Relaxed structures from a DFT study of interstitial H near the interface of amorphous Al2O3 on amorphous InGa3Zn2O8

They can include metastable forms and reference structures, such as a clean host or a free molecule. Learned potentials proposed many of the starting structures, and made any amorphous part.

A periodic cell (Al52Ga30HIn10O158Zn20, charge -1), relaxed in HSE06:
271
Lattice="11 0 0 0 11 0 0 0 25.3497" pbc="T T T"
O 7.83 9.345 0.22
Ga 8.333 3.941 0.252
O 0.286 9.91 0.286
In 2.531 3.882 0.364
Zn 7.278 0.24 0.519
Zn 3.608 0.678 0.665
O 5.615 7.186 0.706
Ga 5.54 5.244 0.921
Ga 9.564 9.106 0.928
Ga 3.432 7.322 0.972
O 3.681 5.455 1.086
O 8.927 5.515 1.102
O 5.808 3.187 1.183
In 10.964 6.203 1.224
O 1.509 7.717 1.172
O 9.005 2.892 1.614
O 0.348 1.016 1.742
O 2.987 2.307 1.663
Zn 10.947 2.901 1.661
O 3.282 10.131 1.753
Zn 1.444 9.672 1.893
O 6.274 0.355 2.192
O 8.997 10.504 2.165
O 9.875 7.79 2.324
O 0.722 4.513 2.351
Ga 6.065 2.104 2.608
O 3.925 7.808 2.738
O 5.98 5.513 2.767
Zn 8.3 6.399 2.765
Ga 10.29 0.385 3.125
O 7.25 7.992 3.104
Zn 8.715 3.647 3.319
Ga 5.61 7.293 3.303
Ga 2.836 2.032 3.447
In 7.306 10.008 3.445
Ga 3.858 9.901 3.461
O 0.387 9.843 3.595
O 4.664 2.551 3.85
O 7.286 2.437 3.946
Zn 4.779 4.587 3.909
O 0.952 6.75 3.913
Ga 10.702 8.091 3.962
O 2.877 0.377 4.147
Ga 1.26 4.839 4.08
O 9.998 1.832 4.289
O 8.683 5.235 4.312
Zn 2.81 7.15 4.295
O 5.434 9.747 4.373
O 1.765 2.971 4.56
O 3.103 5.22 4.665
O 2.969 8.934 5.007
O 8.609 10.665 4.968
O 5.129 7.212 5.136
Zn 1.605 10.348 5.123
Ga 8.297 1.501 5.228
Ga 5.474 2.457 5.563
O 5.898 4.263 5.623
O 10.013 8.019 5.632
O 0.516 4.697 5.819
Zn 10.687 2.913 5.883
Ga 4.625 8.848 5.959
O 6.628 1.155 6.121
In 7.795 4.974 6.222
Zn 4.787 5.874 6.427
O 8.747 2.841 6.512
In 2.433 3.864 6.515
Zn 10.739 6.34 6.592
O 4.043 2.452 6.739
In 9.104 9.567 6.719
O 0.572 10.295 6.698
O 4.535 10.437 6.977
O 7.081 9.174 7.231
Ga 6.298 10.819 7.394
O 0.956 2.48 7.457
O 9.187 5.699 7.474
O 1.325 7.067 7.472
O 3.605 5.094 7.739
O 6.295 6.013 7.659
Zn 1.472 0.594 7.797
O 4.217 8.04 7.772
Ga 0.849 8.753 7.788
O 8.857 0.253 8.113
Ga 4.434 1.932 8.454
In 8.045 2.218 8.519
O 10.108 8.825 8.473
Ga 3.855 9.779 8.65
O 6.118 1.177 8.702
Zn 2.846 6.689 8.732
In 6.17 7.824 8.787
O 3.151 0.734 8.878
O 2.033 9.534 8.904
Ga 5.441 4.838 8.96
O 7.118 3.998 9.06
Ga 0.372 2.754 9.232
Zn 8.777 5.14 9.262
O 9.655 3.226 9.557
O 5.481 9.711 9.604
O 0.266 0.881 9.7
O 4.471 3.309 9.657
Ga 9.596 10.964 9.823
O 1.589 3.967 9.88
O 4.848 6.302 9.976
O 7.782 7.318 9.967
Ga 9.501 7.924 9.951
Zn 1.951 0.064 10.381
O 10.058 6.244 10.387
Zn 6.291 0.245 10.567
O 8.217 1.037 10.578
O 2.062 6.91 10.648
Ga 3.071 3.36 10.853
O 9.806 9.496 11
In 0.697 5.389 11.259
O 2.988 9.787 11.335
O 2.438 1.754 11.523
In 9.175 2.602 11.728
Zn 7.869 6.33 11.77
Ga 4.459 6.366 11.791
Ga 2.195 8.274 11.913
O 5.325 0.991 12.069
O 10.988 3.541 12.135
O 8.238 4.471 12.147
O 3.559 4.675 12.058
O 6.098 6.923 12.416
Zn 3.695 0.115 12.561
O 10.293 1.019 12.83
Ga 1.066 1.525 12.81
O 8.518 7.888 12.941
Ga 9.872 9.146 12.881
O 3.515 7.483 12.98
O 0.632 8.341 13.014
O 0.618 5.66 13.338
Ga 6.206 1.847 13.401
O 1.988 0.047 13.516
O 8.045 2.093 13.625
O 6.022 3.666 13.556
Ga 6.774 8.236 13.576
Zn 4.168 4.133 13.784
Al 7.828 4.118 13.833
O 6.591 10.031 13.803
Al 0.149 4.076 13.956
O 1.326 2.749 14.078
Al 0.715 7.083 14.312
O 9.699 10.031 14.491
Ga 9.438 0.952 14.62
O 9.497 4.003 14.656
O 7.537 5.672 14.739
Al 3.782 7.522 14.835
O 4.235 5.723 15.002
O 5.507 1.338 15.087
O 5.797 7.614 15.109
O 3.436 9.331 15.099
Al 2.056 10.484 15.161
O 2.132 6.846 15.268
Al 6.49 10.835 15.336
O 10.345 7.292 15.36
O 3.334 3.429 15.493
Al 5.934 5.78 15.595
Al 1.509 2.552 15.841
O 0.917 4.345 15.809
Al 2.586 5.156 15.838
Al 8.794 6.465 15.787
O 8.051 0.427 15.945
O 10.486 1.941 15.946
Al 9.976 8.986 15.989
O 0.727 9.649 16.028
O 2.31 0.978 16.053
Al 4.817 2.673 16.148
O 8.289 8.193 16.136
O 5.897 4.076 16.253
Al 9.653 3.549 16.471
O 5.793 9.785 16.541
Al 6.618 8.178 16.783
Al 4.125 9.367 16.758
O 9.052 5.2 16.982
O 4.1 7.655 17.005
O 8.018 2.905 17.17
O 6.693 6.324 17.212
Al 8.005 1.206 17.544
Al 6.999 4.366 17.647
O 2.655 5.317 17.586
O 2.955 10.222 17.625
O 4.428 1.925 17.659
O 1.642 2.598 17.76
Al 1.214 9.643 17.757
Al 2.78 1.047 17.91
Al 2.946 6.977 18.144
O 10.287 9.149 18.081
O 10.425 3.493 18.192
Al 1.277 4.361 18.32
O 1.502 7.99 18.257
O 6.608 0.556 18.381
O 9.454 0.831 18.489
Al 0.014 1.822 18.508
O 6.934 8.507 18.503
O 0.991 0.233 18.567
O 0.238 5.766 18.579
H 5.53 4.377 18.658
Al 9.568 5.107 18.902
Al 7.379 6.824 19
Al 10.866 7.46 18.968
O 9.128 6.936 19.095
Al 5.25 1.534 19.241
O 7.742 4.855 19.193
Al 9.555 10.265 19.335
Al 6.446 10.003 19.446
O 4.758 9.32 19.59
O 3.472 0.956 19.664
O 3.558 6.784 19.767
O 1.973 4.254 20.049
O 0.57 1.907 20.23
O 6.168 2.76 20.235
O 6.084 6.457 20.154
O 8.07 10.119 20.227
Al 6.173 4.622 20.345
Al 1.091 0.164 20.458
O 5.72 0.367 20.641
Al 4.992 7.822 20.598
O 2.205 9.763 20.605
O 9.935 4.739 20.658
O 0.289 7.506 20.697
Al 3.9 10.484 20.657
Al 3.047 5.479 20.805
O 10.549 10.321 20.758
Al 1.413 3.036 21.217
O 4.452 4.552 21.366
Al 0.158 5.825 21.537
Al 1.83 8.161 21.524
O 6.332 8.667 21.521
Al 6.717 1.659 21.575
O 1.911 6.246 21.919
O 3.686 8.191 21.868
Al 7.696 9.621 21.889
O 8.397 2.35 21.963
Al 8.921 4.207 22.024
O 7.257 4.85 21.99
O 2.778 2.43 22.232
O 1.073 0.423 22.265
O 0.542 3.974 22.392
O 3.967 10.917 22.5
Al 4.245 3.34 22.624
Al 10.712 10.201 22.578
O 9.185 9.084 22.727
O 7.116 0.116 22.781
O 9.904 5.989 22.821
O 5.714 2.396 22.872
Al 2.548 0.821 23.026
O 0.902 8.847 23.036
Al 6.647 5.755 23.367
O 5.084 6.399 23.439
Al 9.337 7.476 23.527
Al 4.278 7.909 23.466
Al 5.452 10.793 23.472
Al 8.796 1.756 23.586
O 10.081 0.563 23.917
O 9.339 3.616 23.925
Al 0.102 4.003 24.046
O 7.655 7.108 23.972
O 5.46 9.133 24.112
O 4.114 3.443 24.397
O 2.957 8.033 24.631
O 2.17 0.574 24.694
Al 5.78 2.584 24.745
O 6.701 4.601 24.802
Al 1.121 8.41 24.775
O 5.256 0.802 24.937
O 7.591 1.955 24.875
O 0.963 5.179 25.007
O 10.328 7.733 24.983
Al 6.644 8.16 25.012
O 0.607 2.637 25.075
Al 0.467 0.77 25.236

A periodic cell (Al52Ga30In10O158Zn20), relaxed in r2SCAN:
270
Lattice="11 0 0 0 11 0 0 0 25.3497" pbc="T T T"
O 7.867 9.372 0.21
Ga 8.347 3.938 0.301
O 0.294 9.919 0.29
In 2.528 3.902 0.438
Zn 7.508 0.297 0.633
Zn 3.616 0.669 0.677
O 5.621 7.207 0.71
Ga 5.544 5.247 0.947
Ga 9.591 9.1 0.923
Ga 3.445 7.357 1
O 3.69 5.482 1.146
O 8.973 5.499 1.139
O 5.828 3.188 1.197
In 0.006 6.21 1.246
O 1.525 7.743 1.188
O 9.002 2.844 1.636
O 3.019 2.286 1.675
Zn 10.948 2.882 1.71
O 3.303 10.094 1.723
O 0.374 1.002 1.772
Zn 1.448 9.709 1.91
O 8.993 10.554 2.127
O 6.278 0.344 2.159
O 0.815 4.479 2.314
O 9.88 7.802 2.324
Ga 6.052 2.086 2.613
O 6.013 5.51 2.786
Zn 8.322 6.394 2.782
O 3.943 7.817 2.778
O 7.274 7.991 3.105
Ga 10.29 0.38 3.158
Zn 8.721 3.631 3.34
Ga 5.635 7.287 3.331
Ga 3.864 9.856 3.448
Ga 2.838 2.007 3.456
In 7.303 10.014 3.451
O 0.387 9.838 3.607
O 4.663 2.534 3.862
Zn 4.793 4.57 3.905
O 0.966 6.725 3.864
O 7.281 2.417 3.955
Ga 10.72 8.076 3.963
O 2.873 0.338 4.125
Ga 1.285 4.817 4.074
O 10.005 1.866 4.281
O 8.721 5.227 4.317
Zn 2.812 7.138 4.33
O 5.437 9.764 4.386
O 1.765 2.949 4.569
O 3.123 5.211 4.672
O 8.672 10.668 4.93
O 2.972 8.914 5.041
Zn 1.619 10.343 5.139
Ga 8.315 1.5 5.237
O 5.17 7.218 5.16
Ga 5.502 2.436 5.565
O 5.911 4.251 5.619
O 10.043 7.989 5.638
O 0.532 4.701 5.816
Zn 10.702 2.918 5.875
Ga 4.648 8.855 5.977
O 6.662 1.135 6.144
In 7.809 4.987 6.234
Zn 4.803 5.854 6.408
O 8.765 2.852 6.511
In 2.448 3.854 6.528
Zn 10.76 6.323 6.606
O 4.052 2.428 6.729
In 9.121 9.553 6.701
O 0.564 10.285 6.696
O 4.554 10.444 6.998
O 7.087 9.144 7.209
O 0.956 2.462 7.444
Ga 6.329 10.801 7.434
O 9.206 5.72 7.497
O 1.358 7.043 7.474
O 6.314 6.006 7.646
O 3.645 5.082 7.744
Zn 1.488 0.586 7.772
O 4.226 8.042 7.789
Ga 0.866 8.733 7.777
O 8.824 0.233 8.096
Ga 4.435 1.915 8.447
In 8.039 2.218 8.5
O 10.123 8.83 8.471
O 6.12 1.177 8.722
Zn 2.904 6.699 8.715
Ga 3.864 9.78 8.671
In 6.183 7.81 8.788
O 3.14 0.727 8.882
Ga 5.448 4.822 8.946
O 2.034 9.51 8.918
O 7.132 4.002 9.076
Ga 0.374 2.74 9.221
Zn 8.786 5.142 9.277
O 9.657 3.226 9.544
O 5.508 9.717 9.616
O 0.249 0.864 9.692
O 4.497 3.288 9.664
O 1.623 3.951 9.831
Ga 9.578 10.94 9.805
Ga 9.519 7.895 9.927
O 4.865 6.288 9.964
O 7.801 7.272 9.969
Zn 1.917 0.039 10.366
O 10.126 6.235 10.352
Zn 6.289 0.262 10.59
O 8.206 1.024 10.573
O 2.2 6.905 10.668
Ga 3.086 3.332 10.837
O 9.771 9.47 10.99
In 0.779 5.396 11.211
O 3.015 9.806 11.323
O 2.442 1.73 11.502
In 9.156 2.62 11.682
Zn 7.78 6.314 11.744
Ga 4.365 6.378 11.759
Ga 2.202 8.311 11.919
O 5.31 1.036 12.086
O 10.993 3.555 12.071
O 8.168 4.471 12.129
O 3.524 4.656 12.061
O 6.026 6.927 12.398
Zn 3.679 0.158 12.547
O 10.288 1.056 12.792
Ga 1.068 1.532 12.786
Ga 9.828 9.094 12.847
O 3.474 7.488 13.022
O 8.463 7.835 12.971
O 0.615 8.335 12.975
O 0.704 5.66 13.306
O 1.971 0.046 13.509
Ga 6.172 1.864 13.451
Ga 6.696 8.243 13.545
O 8.024 2.118 13.616
O 5.975 3.674 13.692
Al 0.17 4.077 13.848
Zn 4.094 4.115 13.797
Al 7.813 4.098 13.824
O 6.527 10.039 13.791
O 1.398 2.792 14.024
Al 0.724 7.088 14.278
O 9.699 10.022 14.426
Ga 9.444 0.942 14.553
O 9.531 4.066 14.565
O 7.467 5.595 14.809
Al 3.748 7.528 14.865
O 4.18 5.703 15.028
O 5.76 7.609 15.109
O 3.41 9.332 15.135
O 5.505 1.364 15.175
Al 2.043 10.49 15.159
O 2.089 6.848 15.312
O 10.332 7.302 15.302
Al 6.468 10.835 15.337
O 3.298 3.428 15.562
Al 5.85 5.782 15.645
Al 8.779 6.504 15.691
O 10.556 1.932 15.834
Al 1.504 2.52 15.809
O 0.824 4.312 15.825
O 8.08 0.376 15.873
Al 2.525 5.15 15.857
Al 9.958 9.009 15.945
O 0.697 9.662 16.014
O 2.338 0.973 16.062
O 8.274 8.216 16.088
Al 4.77 2.672 16.25
Al 9.855 3.603 16.345
O 5.809 4.11 16.534
O 5.766 9.8 16.55
Al 6.616 8.212 16.759
Al 4.097 9.376 16.805
O 8.153 2.907 16.898
O 9.037 5.222 16.917
O 4.074 7.649 17.019
O 6.702 6.368 17.191
Al 7.369 4.448 17.344
Al 8.076 1.238 17.416
O 2.623 5.303 17.602
O 2.912 10.219 17.669
O 4.354 1.919 17.8
O 1.602 2.603 17.761
Al 1.161 9.639 17.752
Al 2.679 1.032 17.981
Al 2.889 6.98 18.134
O 10.238 9.145 18.083
O 10.39 3.517 18.163
O 1.446 7.979 18.235
O 6.69 0.635 18.296
O 9.446 0.881 18.439
Al 1.261 4.353 18.364
O 0.901 0.24 18.506
Al 10.978 1.851 18.527
O 6.913 8.523 18.494
O 0.208 5.764 18.589
Al 9.549 5.091 18.92
Al 7.321 6.826 18.949
Al 10.812 7.467 18.97
Al 5.473 1.621 19.146
O 7.598 4.795 19.073
O 9.067 6.888 19.085
Al 9.578 10.338 19.323
O 4.698 9.358 19.544
Al 6.431 9.968 19.508
O 3.525 6.778 19.749
O 3.006 0.903 19.83
O 1.961 4.245 20.08
O 6.034 6.431 20.116
O 0.479 1.943 20.233
O 6.177 2.889 20.187
O 8.077 10.244 20.209
Al 1.211 0.214 20.4
O 5.622 0.48 20.523
Al 6.257 4.688 20.544
Al 4.937 7.838 20.545
O 9.876 4.744 20.647
O 2.16 9.656 20.596
Al 3.805 10.492 20.631
O 0.241 7.486 20.702
O 10.597 10.37 20.725
Al 3.034 5.482 20.817
Al 1.386 3.003 21.24
O 6.361 8.754 21.303
O 4.471 4.586 21.37
Al 0.13 5.823 21.528
Al 1.803 8.141 21.532
Al 6.691 1.703 21.582
O 1.886 6.235 21.931
O 3.705 8.149 21.869
Al 7.72 9.664 21.853
O 8.379 2.385 21.982
O 7.306 4.898 22.038
Al 8.985 4.229 22.097
O 1.126 0.456 22.231
O 2.764 2.503 22.306
O 0.45 3.953 22.383
Al 10.755 10.242 22.528
O 3.973 10.918 22.469
O 7.038 0.138 22.699
Al 4.229 3.417 22.682
O 9.192 9.113 22.698
O 9.873 5.99 22.814
O 5.716 2.484 22.861
Al 2.578 0.85 23.036
O 0.902 8.857 23.035
Al 6.683 5.773 23.444
O 5.098 6.363 23.435
Al 9.352 7.507 23.517
Al 4.283 7.871 23.473
Al 5.429 10.786 23.488
Al 8.824 1.787 23.597
O 10.105 0.585 23.904
O 9.35 3.623 23.968
O 7.668 7.151 23.983
Al 0.128 3.994 24.076
O 5.492 9.107 24.055
O 4.136 3.504 24.452
O 2.968 8.028 24.632
O 2.178 0.565 24.696
Al 5.771 2.572 24.764
O 6.742 4.622 24.845
Al 1.135 8.424 24.777
O 5.196 0.833 24.897
O 7.594 1.931 24.874
O 0.988 5.205 24.99
O 10.346 7.731 24.978
Al 6.663 8.2 25.04
O 0.618 2.638 25.111
Al 0.483 0.773 25.25
